Relaxed structures from a DFT study of the etch step (*N)2(*NH)Ge(NH2) + HF(g) + H2O(g) → (*N)2(*NH)GeF + H2O(g) + NH3(g) (HF replacing NH2, with H2O as the proton's relay; Ge in place of the reacting Si atom) on β-Si3N4(0001) with 6.0 NH2 and 6.0 NH per nm²

They can include metastable forms, forms that only their symmetry keeps from distorting, and reference structures, such as a clean host or a free molecule. Many lattices were held, and may come from another functional. Learned potentials proposed many of the starting structures, and made any amorphous part.

A slab (1 F, 1 Ge, 48 H, 69 N, 1 O and 44 Si atoms), relaxed in r2SCAN+rVV10 with the first 60 atoms held:
164
Lattice="13.1581 0 0 -6.5791 11.3953 0 0 0 25" pbc="T T F"
H 10.907 0.976 6
H 6.859 1.361 6
H 1.971 1.461 6
H 4.328 4.775 6
H 0.28 5.159 6
H 8.55 5.26 6
H -2.251 8.573 6
H 6.859 8.958 6
H 1.971 9.058 6
H 4.546 1.866 6.36
H -0.657 2.727 6.36
H 9.269 3.005 6.359
H -2.033 5.664 6.36
H 5.922 6.525 6.36
H 2.689 6.803 6.359
H 4.546 9.463 6.36
H -0.657 10.323 6.36
H -3.89 10.602 6.359
N 8.772 0 7.197
Si 10.487 0.212 7.197
Si 7.731 1.379 7.197
Si 1.52 2.207 7.197
N -0.203 2.392 7.197
N 4.609 2.426 7.197
N 8.752 2.779 7.197
N 2.193 3.798 7.197
Si 3.908 4.011 7.197
Si 1.152 5.177 7.197
Si 8.099 6.006 7.197
N -1.97 6.225 7.197
N 6.376 6.191 7.197
N 2.173 6.577 7.197
N -4.386 7.597 7.197
Si -2.672 7.809 7.197
Si 7.731 8.975 7.197
Si 1.52 9.804 7.197
N -0.203 9.989 7.197
N 4.609 10.023 7.197
N -4.406 10.375 7.197
N 4.386 0 8.649
N 10.985 1.02 8.649
N 1.97 1.372 8.649
N 6.783 1.406 8.649
Si 5.059 1.591 8.649
Si -1.152 2.42 8.649
Si 9.251 3.586 8.649
N -2.193 3.799 8.649
N 4.406 4.818 8.649
N 0.203 5.205 8.649
N 8.549 5.171 8.649
Si -1.52 5.389 8.649
Si 5.427 6.218 8.649
Si 2.672 7.384 8.649
N 4.386 7.597 8.649
N -2.173 8.617 8.649
N 1.97 8.969 8.649
N 6.782 9.003 8.649
Si 5.059 9.188 8.649
Si -1.152 10.017 8.649
Si -3.908 11.183 8.649
N 8.771 0.002 10.13
Si 10.492 0.201 10.101
Si 7.737 1.391 10.099
Si 1.504 2.208 10.096
N -0.222 2.396 10.102
N 4.617 2.415 10.094
N 8.755 2.795 10.094
N 2.193 3.798 10.142
Si 3.914 4.002 10.107
Si 1.159 5.191 10.108
Si 8.084 6.007 10.1
N -1.955 6.214 10.094
N 6.362 6.195 10.09
N 2.181 6.592 10.097
N -4.385 7.593 10.13
Si -2.665 7.797 10.101
Si 7.738 8.981 10.099
Si 1.508 9.806 10.101
N -0.217 9.987 10.094
N 4.617 10.013 10.093
N -4.383 10.369 10.084
N 1.965 1.336 11.508
Si -3.899 11.172 11.542
N 10.98 1.006 11.557
N 6.788 1.417 11.554
Si 5.067 1.584 11.551
Si -1.179 2.414 11.561
Si 9.243 3.61 11.552
N -2.199 3.809 11.638
N 4.42 4.808 11.557
N 0.222 5.22 11.569
N 8.527 5.179 11.555
Si -1.5 5.392 11.558
Si 5.421 6.216 11.552
Si 2.673 7.407 11.556
N 4.39 7.605 11.642
N -2.17 8.6 11.554
N 1.955 8.978 11.555
N 6.797 9.025 11.554
Si 5.077 9.192 11.555
Si -1.158 9.997 11.554
N -2.185 11.387 11.654
N 4.547 2.46 12.922
N 8.755 2.728 12.93
N 6.431 6.241 12.927
N -2.016 6.257 12.937
N 2.184 6.547 12.948
N -0.153 10.004 12.935
N 4.559 10.056 12.936
N -4.41 10.334 12.938
Si 10.468 0.231 13.023
Si 7.729 1.366 13.001
N -0.243 2.417 12.991
Si 3.927 4.056 13.042
Si 1.15 5.191 13.041
Si 8.121 6.019 13.017
Si -2.679 7.829 13.023
Si 7.722 8.968 13.02
Si 1.54 9.801 13.023
Ge 1.55 2.18 13.073
N 8.76 0.001 13.178
N 2.227 3.86 13.237
N -4.383 7.609 13.18
H 9.514 2.67 13.611
H -0.521 3.175 13.618
H -2.435 5.625 13.621
H 2.943 6.492 13.63
H 6.085 6.912 13.614
H 4.145 9.42 13.62
H -3.662 10.295 13.631
H 4.266 1.847 13.68
H -0.538 10.607 13.657
N 10.868 1.127 14.443
N 4.409 4.923 14.443
N 0.139 5.106 14.436
N 8.684 5.185 14.419
N -2.243 8.732 14.426
N 6.723 8.903 14.424
N 2.105 8.987 14.433
N 6.748 1.403 14.457
H 8.389 4.227 14.548
H 5.39 5.156 14.522
N 2.05 1.261 14.611
H 11.83 1.407 14.569
H 6.264 2.294 14.552
H -0.547 5.837 14.569
H 1.818 8.029 14.578
H -1.265 8.89 14.619
H 6.037 9.632 14.559
H 1.503 0.406 14.674
H 3.623 0.705 15.31
H 5.206 0.722 15.336
H 10.458 0.773 15.298
H 7.355 1.286 15.265
H 4.069 4.501 15.304
H 0.64 4.905 15.293
H 8.623 5.711 15.281
H -2.748 8.494 15.269
H 7.193 8.662 15.286
H 2.057 9.525 15.289
H 1.826 1.861 15.405
O 4.411 0.685 15.914
H 4.147 2.051 16.477
F 3.854 2.951 16.747

A slab (1 F, 1 Ge, 48 H, 69 N, 1 O and 44 Si atoms), relaxed in r2SCAN+rVV10 with the first 60 atoms held:
164
Lattice="13.1581 0 0 -6.5791 11.3953 0 0 0 25" pbc="T T F"
H 10.907 0.976 6
H 6.859 1.361 6
H 1.971 1.461 6
H 4.328 4.775 6
H 0.28 5.159 6
H 8.55 5.26 6
H -2.251 8.573 6
H 6.859 8.958 6
H 1.971 9.058 6
H 4.546 1.866 6.36
H -0.657 2.727 6.36
H 9.269 3.005 6.359
H -2.033 5.664 6.36
H 5.922 6.525 6.36
H 2.689 6.803 6.359
H 4.546 9.463 6.36
H -0.657 10.323 6.36
H -3.89 10.602 6.359
N 8.772 0 7.197
Si 10.487 0.212 7.197
Si 7.731 1.379 7.197
Si 1.52 2.207 7.197
N -0.203 2.392 7.197
N 4.609 2.426 7.197
N 8.752 2.779 7.197
N 2.193 3.798 7.197
Si 3.908 4.011 7.197
Si 1.152 5.177 7.197
Si 8.099 6.006 7.197
N -1.97 6.225 7.197
N 6.376 6.191 7.197
N 2.173 6.577 7.197
N -4.386 7.597 7.197
Si -2.672 7.809 7.197
Si 7.731 8.975 7.197
Si 1.52 9.804 7.197
N -0.203 9.989 7.197
N 4.609 10.023 7.197
N -4.406 10.375 7.197
N 4.386 0 8.649
N 10.985 1.02 8.649
N 1.97 1.372 8.649
N 6.783 1.406 8.649
Si 5.059 1.591 8.649
Si -1.152 2.42 8.649
Si 9.251 3.586 8.649
N -2.193 3.799 8.649
N 4.406 4.818 8.649
N 0.203 5.205 8.649
N 8.549 5.171 8.649
Si -1.52 5.389 8.649
Si 5.427 6.218 8.649
Si 2.672 7.384 8.649
N 4.386 7.597 8.649
N -2.173 8.617 8.649
N 1.97 8.969 8.649
N 6.782 9.003 8.649
Si 5.059 9.188 8.649
Si -1.152 10.017 8.649
Si -3.908 11.183 8.649
N 8.772 0.003 10.127
Si 10.493 0.202 10.102
Si 7.738 1.39 10.101
Si 1.503 2.207 10.095
N -0.223 2.394 10.104
N 4.614 2.415 10.096
N 8.756 2.794 10.094
N 2.19 3.797 10.138
Si 3.912 4.005 10.107
Si 1.158 5.19 10.108
Si 8.084 6.005 10.1
N -1.959 6.212 10.094
N 6.361 6.195 10.091
N 2.181 6.593 10.096
N 8.773 7.593 10.132
Si -2.665 7.795 10.099
Si 7.739 8.981 10.098
Si 1.51 9.807 10.099
N -0.215 9.985 10.092
N 4.619 10.014 10.093
N -4.383 10.369 10.084
N 1.967 1.336 11.507
Si 5.071 1.583 11.549
Si -3.895 11.175 11.54
N 10.981 1.004 11.559
N 6.793 1.41 11.555
Si -1.173 2.409 11.568
Si 9.243 3.607 11.553
N 10.961 3.803 11.643
N 4.409 4.814 11.553
N 0.22 5.223 11.566
N 8.528 5.177 11.555
Si -1.501 5.387 11.556
Si 5.417 6.213 11.552
Si 2.673 7.409 11.553
N 4.391 7.607 11.643
N -2.168 8.597 11.554
N 1.956 8.98 11.552
N 6.799 9.028 11.555
Si 5.078 9.193 11.556
Si -1.155 9.996 11.551
N -2.18 11.384 11.647
N 4.554 2.467 12.917
N 8.746 2.732 12.936
N -2.027 6.248 12.933
N 6.427 6.23 12.928
N 2.175 6.561 12.945
N -0.155 10.002 12.938
N 4.563 10.057 12.938
N -4.39 10.323 12.94
Si 10.469 0.232 13.027
Si 7.728 1.366 13.01
N -0.233 2.406 12.999
Si 3.932 4.06 13.048
Si 1.143 5.203 13.042
Si 8.116 6.013 13.017
Si -2.682 7.821 13.014
Si 7.724 8.964 13.018
Si 1.54 9.799 13.021
Ge 1.561 2.203 13.07
N 2.231 3.88 13.219
N -4.386 7.604 13.182
N 2.182 11.393 13.177
H 9.508 2.672 13.615
H -0.516 3.155 13.636
H -2.448 5.615 13.614
H 2.927 6.524 13.633
H 6.076 6.892 13.62
H 4.15 9.419 13.62
H -3.616 10.233 13.6
H -0.532 10.637 13.639
H 4.728 1.95 13.769
N 10.861 1.128 14.445
N 6.739 1.36 14.45
N 0.134 5.119 14.431
N 8.681 5.184 14.422
N -2.236 8.723 14.426
N 6.725 8.907 14.424
N 2.104 8.988 14.435
H 1.606 0.342 14.532
N 4.405 4.882 14.464
H -0.569 5.838 14.529
H 11.816 1.412 14.611
H 8.401 4.222 14.551
H 5.354 5.165 14.642
H 1.8 8.04 14.608
H -1.244 8.872 14.565
H 6.042 9.641 14.554
N 1.935 1.3 14.66
H 6.401 2.269 14.748
H 2.943 1.219 14.775
H 7.211 0.92 15.231
H 10.395 0.831 15.291
H 3.815 4.813 15.286
H 0.657 4.994 15.292
H 8.626 5.71 15.284
H -2.664 8.369 15.273
H 7.205 8.682 15.285
H 2.106 9.541 15.281
H 1.386 2.085 15.975
F 2.306 4.761 16.667
O 1.092 2.639 16.789
H 1.838 3.89 16.753
H 1.314 2.119 17.566

A slab (1 F, 1 Ge, 48 H, 69 N, 1 O and 44 Si atoms), relaxed in r2SCAN+rVV10 with the first 60 atoms held:
164
Lattice="13.1581 0 0 -6.5791 11.3953 0 0 0 25" pbc="T T F"
H 10.907 0.976 6
H 6.859 1.361 6
H 1.971 1.461 6
H 4.328 4.775 6
H 0.28 5.159 6
H 8.55 5.26 6
H -2.251 8.573 6
H 6.859 8.958 6
H 1.971 9.058 6
H 4.546 1.866 6.36
H -0.657 2.727 6.36
H 9.269 3.005 6.359
H -2.033 5.664 6.36
H 5.922 6.525 6.36
H 2.689 6.803 6.359
H 4.546 9.463 6.36
H -0.657 10.323 6.36
H -3.89 10.602 6.359
N 8.772 0 7.197
Si 10.487 0.212 7.197
Si 7.731 1.379 7.197
Si 1.52 2.207 7.197
N -0.203 2.392 7.197
N 4.609 2.426 7.197
N 8.752 2.779 7.197
N 2.193 3.798 7.197
Si 3.908 4.011 7.197
Si 1.152 5.177 7.197
Si 8.099 6.006 7.197
N -1.97 6.225 7.197
N 6.376 6.191 7.197
N 2.173 6.577 7.197
N -4.386 7.597 7.197
Si -2.672 7.809 7.197
Si 7.731 8.975 7.197
Si 1.52 9.804 7.197
N -0.203 9.989 7.197
N 4.609 10.023 7.197
N -4.406 10.375 7.197
N 4.386 0 8.649
N 10.985 1.02 8.649
N 1.97 1.372 8.649
N 6.783 1.406 8.649
Si 5.059 1.591 8.649
Si -1.152 2.42 8.649
Si 9.251 3.586 8.649
N -2.193 3.799 8.649
N 4.406 4.818 8.649
N 0.203 5.205 8.649
N 8.549 5.171 8.649
Si -1.52 5.389 8.649
Si 5.427 6.218 8.649
Si 2.672 7.384 8.649
N 4.386 7.597 8.649
N -2.173 8.617 8.649
N 1.97 8.969 8.649
N 6.782 9.003 8.649
Si 5.059 9.188 8.649
Si -1.152 10.017 8.649
Si -3.908 11.183 8.649
N 8.774 0.003 10.129
Si 10.495 0.201 10.103
Si 7.736 1.39 10.101
Si 1.503 2.205 10.099
N -0.224 2.397 10.104
N 4.62 2.414 10.094
N 8.757 2.793 10.094
N 2.191 3.796 10.136
Si 3.912 3.997 10.103
Si 1.159 5.188 10.107
Si 8.087 6.01 10.098
N -1.961 6.213 10.093
N 6.363 6.197 10.091
N 2.181 6.592 10.096
N -4.386 7.596 10.132
Si -2.665 7.798 10.101
Si 7.738 8.984 10.102
Si 1.508 9.808 10.099
N -0.216 9.986 10.092
N 4.619 10.011 10.095
N -4.385 10.37 10.083
N 1.96 1.336 11.51
Si 9.24 3.611 11.548
Si 5.414 6.209 11.544
Si -3.896 11.178 11.538
N 10.991 0.999 11.564
N 6.792 1.418 11.554
Si 5.071 1.588 11.557
Si -1.172 2.413 11.567
N 10.957 3.806 11.647
N 4.411 4.808 11.55
N 0.219 5.22 11.563
N 8.534 5.185 11.553
Si -1.501 5.391 11.556
Si 2.665 7.408 11.554
N 4.387 7.6 11.649
N -2.169 8.599 11.554
N 1.956 8.982 11.552
N 6.798 9.027 11.564
Si 5.077 9.187 11.556
Si -1.158 9.999 11.554
N -2.182 11.39 11.644
N 4.552 2.459 12.932
N 8.729 2.734 12.925
N 6.429 6.211 12.919
N -2.017 6.258 12.934
N 2.161 6.56 12.947
N -0.161 9.997 12.941
N 4.548 10.04 12.946
N -4.391 10.324 12.928
Si 10.461 0.222 13.024
Si 7.712 1.361 13.02
N -0.243 2.428 13.006
Si 3.915 4.044 13.027
Si 1.142 5.192 13.038
Si 8.122 6.016 13.016
Si -2.677 7.83 13.024
Si 7.737 8.97 13.029
Si 1.531 9.802 13.019
Ge 1.56 2.166 13.096
N 8.76 0 13.174
N 2.218 3.868 13.22
N -4.383 7.601 13.186
H 4.164 1.838 13.647
H -0.474 3.24 13.586
H -2.402 5.622 13.63
H 2.914 6.524 13.635
H 4.04 9.411 13.576
H -3.638 10.29 13.617
H -0.513 10.663 13.629
H 9.414 2.829 13.667
H 5.999 6.744 13.666
N 6.729 1.295 14.43
H 11.704 1.672 14.407
N 4.392 4.931 14.437
N 0.13 5.089 14.425
N 8.648 5.181 14.437
N -2.246 8.727 14.43
N 2.12 8.993 14.426
H 5.861 9.38 14.388
N 10.946 0.999 14.5
N 6.812 9.044 14.494
H 1.891 0.363 14.618
N 2.245 1.313 14.565
H 6.037 2.009 14.601
H 8.242 4.277 14.634
H 5.382 5 14.63
H -0.542 5.814 14.623
H 1.799 8.053 14.61
H -1.271 8.916 14.609
H 10.205 1.35 15.091
H 6.853 8.244 15.11
H 7.161 0.962 15.28
H 3.887 4.639 15.265
H 0.527 4.682 15.262
H 8.702 5.749 15.272
H -2.748 8.487 15.275
H 2.141 9.554 15.267
H 1.916 1.811 15.392
H 12.002 0.119 15.653
H 6.677 10.62 15.826
O 6.137 11.277 16.305
H 0.095 1.25 16.559
F 0.348 2.199 16.663

A slab (1 F, 1 Ge, 48 H, 69 N, 1 O and 44 Si atoms), relaxed in r2SCAN+rVV10 with the first 60 atoms held:
164
Lattice="13.1581 0 0 -6.5791 11.3953 0 0 0 25" pbc="T T F"
H 10.907 0.976 6
H 6.859 1.361 6
H 1.971 1.461 6
H 4.328 4.775 6
H 0.28 5.159 6
H 8.55 5.26 6
H -2.251 8.573 6
H 6.859 8.958 6
H 1.971 9.058 6
H 4.546 1.866 6.36
H -0.657 2.727 6.36
H 9.269 3.005 6.359
H -2.033 5.664 6.36
H 5.922 6.525 6.36
H 2.689 6.803 6.359
H 4.546 9.463 6.36
H -0.657 10.323 6.36
H -3.89 10.602 6.359
N 8.772 0 7.197
Si 10.487 0.212 7.197
Si 7.731 1.379 7.197
Si 1.52 2.207 7.197
N -0.203 2.392 7.197
N 4.609 2.426 7.197
N 8.752 2.779 7.197
N 2.193 3.798 7.197
Si 3.908 4.011 7.197
Si 1.152 5.177 7.197
Si 8.099 6.006 7.197
N -1.97 6.225 7.197
N 6.376 6.191 7.197
N 2.173 6.577 7.197
N -4.386 7.597 7.197
Si -2.672 7.809 7.197
Si 7.731 8.975 7.197
Si 1.52 9.804 7.197
N -0.203 9.989 7.197
N 4.609 10.023 7.197
N -4.406 10.375 7.197
N 4.386 0 8.649
N 10.985 1.02 8.649
N 1.97 1.372 8.649
N 6.783 1.406 8.649
Si 5.059 1.591 8.649
Si -1.152 2.42 8.649
Si 9.251 3.586 8.649
N -2.193 3.799 8.649
N 4.406 4.818 8.649
N 0.203 5.205 8.649
N 8.549 5.171 8.649
Si -1.52 5.389 8.649
Si 5.427 6.218 8.649
Si 2.672 7.384 8.649
N 4.386 7.597 8.649
N -2.173 8.617 8.649
N 1.97 8.969 8.649
N 6.782 9.003 8.649
Si 5.059 9.188 8.649
Si -1.152 10.017 8.649
Si -3.908 11.183 8.649
N 8.77 0.002 10.122
Si 10.49 0.201 10.102
Si 7.737 1.392 10.102
Si 1.503 2.208 10.096
N -0.222 2.394 10.104
N 4.615 2.414 10.093
N 8.758 2.794 10.092
N 2.191 3.798 10.145
Si 3.914 4.001 10.105
Si 1.159 5.191 10.107
Si 8.085 6.004 10.101
N -1.957 6.213 10.094
N 6.362 6.195 10.091
N 2.181 6.592 10.096
N 8.773 7.593 10.133
Si -2.666 7.796 10.099
Si 7.736 8.98 10.1
Si 1.508 9.808 10.101
N -0.218 9.985 10.093
N 4.618 10.013 10.093
N -4.386 10.369 10.084
N 1.966 1.338 11.509
N 6.791 1.423 11.55
Si -3.896 11.177 11.536
N 10.981 0.999 11.558
Si 5.075 1.588 11.551
Si -1.176 2.402 11.566
Si 9.241 3.602 11.554
N 10.961 3.798 11.639
N 4.414 4.812 11.553
N 0.22 5.221 11.568
N 8.53 5.178 11.555
Si -1.503 5.379 11.552
Si 5.418 6.218 11.55
Si 2.669 7.412 11.553
N 4.388 7.606 11.643
N -2.17 8.601 11.556
N 1.948 8.978 11.556
N 6.796 9.023 11.557
Si 5.073 9.195 11.56
Si -1.155 10.003 11.555
N -2.185 11.39 11.651
N 4.534 2.466 12.912
N 8.745 2.732 12.931
N -2.033 6.236 12.931
N 6.426 6.236 12.928
N 2.178 6.552 12.944
N -0.17 10.005 12.947
N 4.555 10.056 12.942
N -4.413 10.332 12.931
Si 10.454 0.23 13.026
Si 7.714 1.372 13.023
N -0.232 2.404 12.994
Si 3.922 4.056 13.032
Si 1.144 5.198 13.039
Si 8.115 6.011 13.017
Si -2.686 7.81 13.003
Si 7.718 8.963 13.023
Si 1.53 9.804 13.026
Ge 1.564 2.183 13.077
N 8.75 0.001 13.159
N -4.385 7.605 13.183
N 2.224 3.873 13.254
H 9.497 2.675 13.621
H -0.526 3.146 13.631
H -2.474 5.603 13.6
H 2.934 6.517 13.628
H 6.08 6.903 13.618
H 4.137 9.425 13.629
H -3.691 10.342 13.644
H -0.509 10.685 13.629
H 4.322 1.849 13.69
N 10.849 1.129 14.441
N 6.72 1.343 14.414
N 4.408 4.928 14.435
N 0.127 5.122 14.432
N 8.675 5.182 14.424
N 6.728 8.904 14.431
N 2.081 8.994 14.447
H 8.389 4.22 14.549
H -0.579 5.838 14.534
N -2.167 8.633 14.462
H -1.156 8.757 14.491
N 2.11 1.288 14.622
H 11.813 1.377 14.607
H 6.157 2.146 14.648
H 5.389 5.129 14.572
H 1.779 8.035 14.562
H 6.031 9.627 14.557
H 1.568 0.43 14.705
H 7.023 0.832 15.234
H 10.373 0.835 15.284
H 3.954 4.645 15.293
H 0.625 4.967 15.299
H 8.595 5.706 15.286
H -2.452 8.086 15.272
H 7.21 8.691 15.294
H 1.892 9.525 15.291
H -2.494 10.181 15.271
H 3.625 0.297 15.414
H 1.853 1.887 15.405
O -2.485 10.968 15.879
H -1.049 10.948 16.298
F -0.111 10.77 16.536
